Relaxed surfaces of TlF (Pbcm)

Miller indices refer to the conventional cell with roughly a = 6.1 Å, b = 5.5 Å, c = 5.2 Å. A slab's termination, or an adsorbate's site, needn't be the most stable one. Unless it was free, the lattice is the bulk crystal's, which may come from another functional.

A (100) slab (12 F and 12 Tl atoms), relaxed in r2SCAN+rVV10:
24
Lattice="5.1453 0 0 0 5.4223 0 0 0 29.5974" pbc="T T F"
Tl 1.286 0.044 7.251
Tl 3.859 2.667 7.251
F 1.286 3.031 7.97
F 3.859 5.103 7.97
F 1.286 0.338 9.648
F 3.859 2.373 9.648
Tl 1.286 2.763 10.374
Tl 3.859 5.371 10.374
Tl 1.286 0.06 13.237
Tl 3.859 2.652 13.237
F 1.286 3.054 13.952
F 3.859 5.079 13.952
F 1.286 0.343 15.646
F 3.859 2.368 15.646
Tl 1.286 2.771 16.36
Tl 3.859 5.363 16.36
Tl 1.286 0.052 19.223
Tl 3.859 2.659 19.223
F 1.286 3.049 19.949
F 3.859 5.084 19.949
F 1.286 0.32 21.627
F 3.859 2.392 21.627
Tl 1.286 2.756 22.346
Tl 3.859 5.378 22.346

A (201) slab (20 F and 20 Tl atoms), relaxed in r2SCAN+rVV10:
40
Lattice="5.4223 0 0 0 11.9265 0 0 0 28.8133" pbc="T T F"
Tl 0.018 0.91 7.399
F 3.033 1.123 8.014
Tl 2.651 10.583 8.577
F 5.132 10.993 9.138
F 0.33 2.009 9.482
Tl 0.067 8.38 9.816
Tl 2.736 2.391 9.994
F 3.123 8.788 10.509
F 2.388 11.861 10.662
Tl 2.663 6.219 11.116
Tl 5.354 0.235 11.297
F 5.081 6.577 11.737
F 0.425 9.592 11.87
Tl 0.066 4.02 12.394
Tl 2.786 10.005 12.567
F 3.079 4.414 13.04
F 2.358 7.429 13.193
Tl 2.647 1.852 13.709
Tl 5.368 7.817 13.803
F 5.04 2.213 14.342
F 0.382 5.274 14.472
Tl 0.055 11.596 15.01
Tl 2.775 5.635 15.104
F 3.065 0.058 15.621
F 2.344 3.073 15.774
Tl 2.637 9.409 16.247
Tl 5.357 3.467 16.419
F 4.997 9.821 16.943
F 0.341 0.91 17.077
Tl 0.068 7.251 17.517
Tl 2.76 1.268 17.697
F 3.034 7.553 18.152
F 2.3 10.625 18.304
Tl 2.686 5.096 18.819
Tl 5.355 11.034 18.997
F 5.093 5.478 19.332
F 0.29 8.42 19.676
Tl 2.772 8.83 20.236
F 2.389 6.364 20.8
Tl 5.404 6.577 21.414

A (210) slab (16 F and 16 Tl atoms), relaxed in r2SCAN+rVV10 with the first 14 atoms held:
32
Lattice="5.1453 0 0 0 12.4077 0 0 0 26.3656" pbc="T T F"
Tl 1.286 7.027 11.219
Tl 3.859 0.642 11.262
F 3.859 6.343 11.633
F 3.859 3.123 11.846
Tl 3.859 9.276 12.469
Tl 1.286 3.131 12.646
F 1.286 9.285 13.269
F 1.286 6.064 13.482
Tl 3.859 5.381 13.896
Tl 1.286 11.766 13.853
F 3.859 11.083 14.268
F 3.859 7.862 14.481
Tl 3.859 1.608 15.104
Tl 1.286 7.871 15.28
Tl 3.859 12.215 7.327
F 1.286 12.282 8.11
Tl 1.286 2.321 8.602
F 3.859 1.646 9.031
F 3.859 11.042 9.379
Tl 3.859 4.542 9.87
Tl 1.286 10.938 10.08
F 1.286 4.536 10.694
F 1.286 1.271 10.805
F 1.286 1.487 15.891
F 1.286 10.745 16.017
Tl 1.286 3.932 16.524
Tl 3.859 10.139 16.486
F 3.859 3.327 16.918
F 3.859 0.303 17.196
Tl 1.286 0.083 17.914
F 1.286 2.705 18.546
Tl 3.859 2.281 19.063

A (101) slab (12 F and 12 Tl atoms), relaxed in r2SCAN+rVV10:
24
Lattice="5.4223 0 0 0 7.9258 0 0 0 26.2227" pbc="T T F"
Tl 0.01 6.929 7.354
F 3.019 7.341 7.871
F 0.338 0.729 8.955
Tl 2.629 5.2 9.206
Tl 2.73 1.254 9.333
F 5.121 5.767 9.61
F 2.381 7.082 10.776
Tl 0.065 3.553 11.113
Tl 5.338 7.588 11.261
F 3.096 4.16 11.63
F 0.399 5.393 12.677
Tl 2.646 1.955 13.032
Tl 2.776 5.97 13.191
F 5.024 2.532 13.545
F 2.327 3.766 14.593
Tl 0.084 0.338 14.962
Tl 5.357 4.373 15.11
F 3.041 0.844 15.447
F 0.301 2.158 16.613
Tl 2.692 6.671 16.89
Tl 2.793 2.726 17.017
F 5.084 7.197 17.268
F 2.403 0.585 18.352
Tl 5.412 0.997 18.869

A (100) slab (16 F and 16 Tl atoms), relaxed in r2SCAN+rVV10 with the first 12 atoms held:
32
Lattice="5.1453 0 0 0 5.4223 0 0 0 35.626" pbc="T T F"
F 1.286 3.038 13.923
F 3.859 5.095 13.923
F 1.286 0.327 15.674
F 3.859 2.384 15.674
Tl 1.286 2.78 16.369
Tl 3.859 5.354 16.369
Tl 1.286 0.069 19.257
Tl 3.859 2.643 19.257
F 1.286 3.038 19.952
F 3.859 5.095 19.952
F 1.286 0.327 21.703
F 3.859 2.384 21.703
Tl 1.286 0.053 7.253
Tl 3.859 2.659 7.253
F 1.286 3.041 7.97
F 3.859 5.093 7.97
F 1.286 0.344 9.65
F 3.859 2.367 9.65
Tl 1.286 2.768 10.372
Tl 3.859 5.365 10.372
Tl 1.286 0.06 13.244
Tl 3.859 2.651 13.244
Tl 1.286 2.771 22.382
Tl 3.859 5.362 22.382
Tl 1.286 0.057 25.254
Tl 3.859 2.654 25.254
F 1.286 3.056 25.976
F 3.859 5.078 25.976
F 1.286 0.33 27.656
F 3.859 2.381 27.656
Tl 1.286 2.764 28.373
Tl 3.859 5.37 28.373
